Relaxed surfaces of Mn4PtRh3 (I4/mmm)

Miller indices refer to the conventional cell with roughly a = 5.5 Å, c = 7.2 Å. A slab's termination, or an adsorbate's site, needn't be the most stable one. Unless it was free, the lattice is the bulk crystal's, which may come from another functional.

A (101) slab (12 Mn, 3 Pt and 9 Rh atoms), relaxed in r2SCAN with the first 8 atoms held:
24
Lattice="5.3344 0 0 -2.4305 4.7485 0 0 0 25.3499" pbc="T T F"
Mn -0.71 2.065 11.574
Rh 1.957 2.065 11.574
Rh -1.925 4.44 11.574
Mn 0.742 4.44 11.574
Mn 1.72 0.579 13.776
Pt 4.388 0.579 13.776
Rh 0.505 2.953 13.776
Mn 3.172 2.953 13.776
Mn 2.279 0.249 7.12
Mn 3.721 2.606 7.119
Rh 4.939 0.242 7.254
Rh 1.07 2.608 7.254
Mn 0.729 1.185 9.385
Rh 3.387 1.191 9.363
Pt -0.495 3.565 9.359
Mn 2.181 3.56 9.385
Rh 2.964 1.45 15.99
Mn 0.284 1.46 15.973
Rh -0.931 3.831 15.976
Mn 1.734 3.831 15.973
Rh 5.32 0.009 18.11
Pt 1.444 2.379 18.136
Mn 2.652 0.002 18.214
Mn 4.111 2.387 18.214

A (110) slab (12 Mn, 3 Pt and 9 Rh atoms, net moment 0.1 μB), relaxed in r2SCAN with the first 8 atoms held:
24
Lattice="5.3344 0 0 -0.4734 5.3134 0 0 0 24.1795" pbc="T T F"
Mn 1.215 1.328 11.106
Rh 3.882 1.328 11.106
Rh 0.979 3.985 11.106
Mn 3.646 3.985 11.106
Pt 0 0 13.074
Mn 2.667 0 13.074
Mn -0.237 2.657 13.074
Rh 2.431 2.657 13.074
Mn 1.198 1.309 7.126
Mn 3.663 4.004 7.126
Rh 3.886 1.325 7.214
Rh 0.975 3.989 7.214
Rh 0 0 9.134
Mn 2.667 0 9.13
Mn -0.237 2.657 9.13
Pt 2.431 2.657 9.124
Mn 1.22 1.333 15.046
Mn 3.641 3.98 15.046
Rh 3.892 1.32 15.057
Rh 0.969 3.994 15.057
Rh 0 0 16.951
Pt 2.431 2.657 16.976
Mn 2.667 0 17.057
Mn -0.237 2.657 17.057

A (112) slab (20 Mn, 5 Pt and 15 Rh atoms, net moment 0.6 μB), relaxed in r2SCAN:
40
Lattice="5.3344 0 0 0 7.8716 0 0 0 27.6234" pbc="T T F"
Mn 3.847 2.002 7.233
Rh 1.177 1.988 7.437
Mn 2.294 4.043 8.461
Mn 2.264 7.766 8.471
Pt 4.924 7.847 8.529
Rh 4.945 3.949 8.582
Rh 3.363 1.958 9.782
Mn 0.8 5.909 9.84
Rh 3.481 5.901 9.793
Mn 0.716 1.961 9.875
Pt 1.971 3.936 11.146
Rh 1.959 7.869 11.149
Mn 4.625 0.003 11.154
Mn 4.627 3.92 11.159
Rh 0.517 1.966 12.504
Mn 3.185 1.964 12.47
Rh 0.505 5.897 12.487
Mn 3.168 5.907 12.46
Mn 1.72 3.942 13.812
Rh 4.388 3.938 13.812
Mn 1.72 7.856 13.812
Pt 4.388 7.865 13.812
Rh 2.924 1.966 15.119
Rh 2.936 5.897 15.137
Mn 0.256 1.964 15.154
Mn 0.273 5.907 15.163
Mn 4.15 0.003 16.47
Pt 1.47 3.936 16.478
Mn 4.148 3.92 16.464
Rh 1.481 7.869 16.474
Mn 2.725 1.961 17.749
Rh 0.078 1.958 17.842
Mn 2.641 5.909 17.784
Rh 5.294 5.901 17.831
Rh 3.831 3.949 19.041
Pt 3.851 7.847 19.095
Mn 1.146 4.043 19.162
Mn 1.177 7.766 19.153
Rh 2.264 1.988 20.187
Mn 4.928 2.002 20.391

A (213) slab (28 Mn, 7 Pt and 21 Rh atoms, net moment 0.2 μB), relaxed in r2SCAN with the first 20 atoms held:
56
Lattice="5.3344 0 0 -2.4305 12.1026 0 0 0 26.4355" pbc="T T F"
Mn 0.742 0.462 11.49
Rh 3.409 0.462 11.49
Pt -0.473 6.513 11.49
Mn 2.194 6.513 11.49
Mn 0.742 4.302 12.354
Rh 3.409 4.302 12.354
Rh -0.473 10.353 12.354
Mn 2.194 10.353 12.354
Pt 1.957 2.09 13.218
Mn 4.624 2.09 13.218
Mn 0.742 8.142 13.218
Rh 3.409 8.142 13.218
Mn -0.71 5.93 14.082
Rh 1.957 5.93 14.082
Rh -1.925 11.981 14.082
Mn 0.742 11.981 14.082
Rh 0.505 3.719 14.946
Mn 3.172 3.719 14.946
Mn -0.71 9.77 14.946
Pt 1.957 9.77 14.946
Mn 2.8 11.503 7.209
Rh 0.089 11.435 7.361
Mn 1.281 9.244 8.022
Mn -0.168 3.272 8.054
Rh -1.378 9.273 8.139
Pt 2.489 3.244 8.157
Mn -0.186 7.04 8.849
Rh 1.003 1.064 8.863
Mn 3.681 1.057 8.877
Rh 2.471 7.111 8.957
Rh 1.01 4.913 9.723
Mn 3.68 4.901 9.756
Mn -0.248 10.933 9.793
Pt 2.413 10.953 9.756
Rh -0.479 2.677 10.616
Mn 2.187 2.68 10.642
Mn -1.7 8.722 10.635
Rh 0.968 8.723 10.622
Mn 1.728 1.514 15.807
Rh 4.391 1.509 15.805
Rh 0.507 7.544 15.814
Mn 3.175 7.541 15.783
Mn -2.15 11.411 16.645
Pt -0.959 5.314 16.746
Mn 1.706 5.336 16.669
Rh 0.529 11.385 16.69
Rh 2.909 3.114 17.485
Rh -0.99 9.171 17.533
Mn 1.67 9.169 17.537
Mn 0.247 3.163 17.565
Rh 2.869 7.03 18.232
Pt 1.452 0.94 18.358
Mn 4.111 0.962 18.413
Mn 0.21 7.018 18.372
Rh 2.832 10.848 19.063
Mn 0.162 10.776 19.201
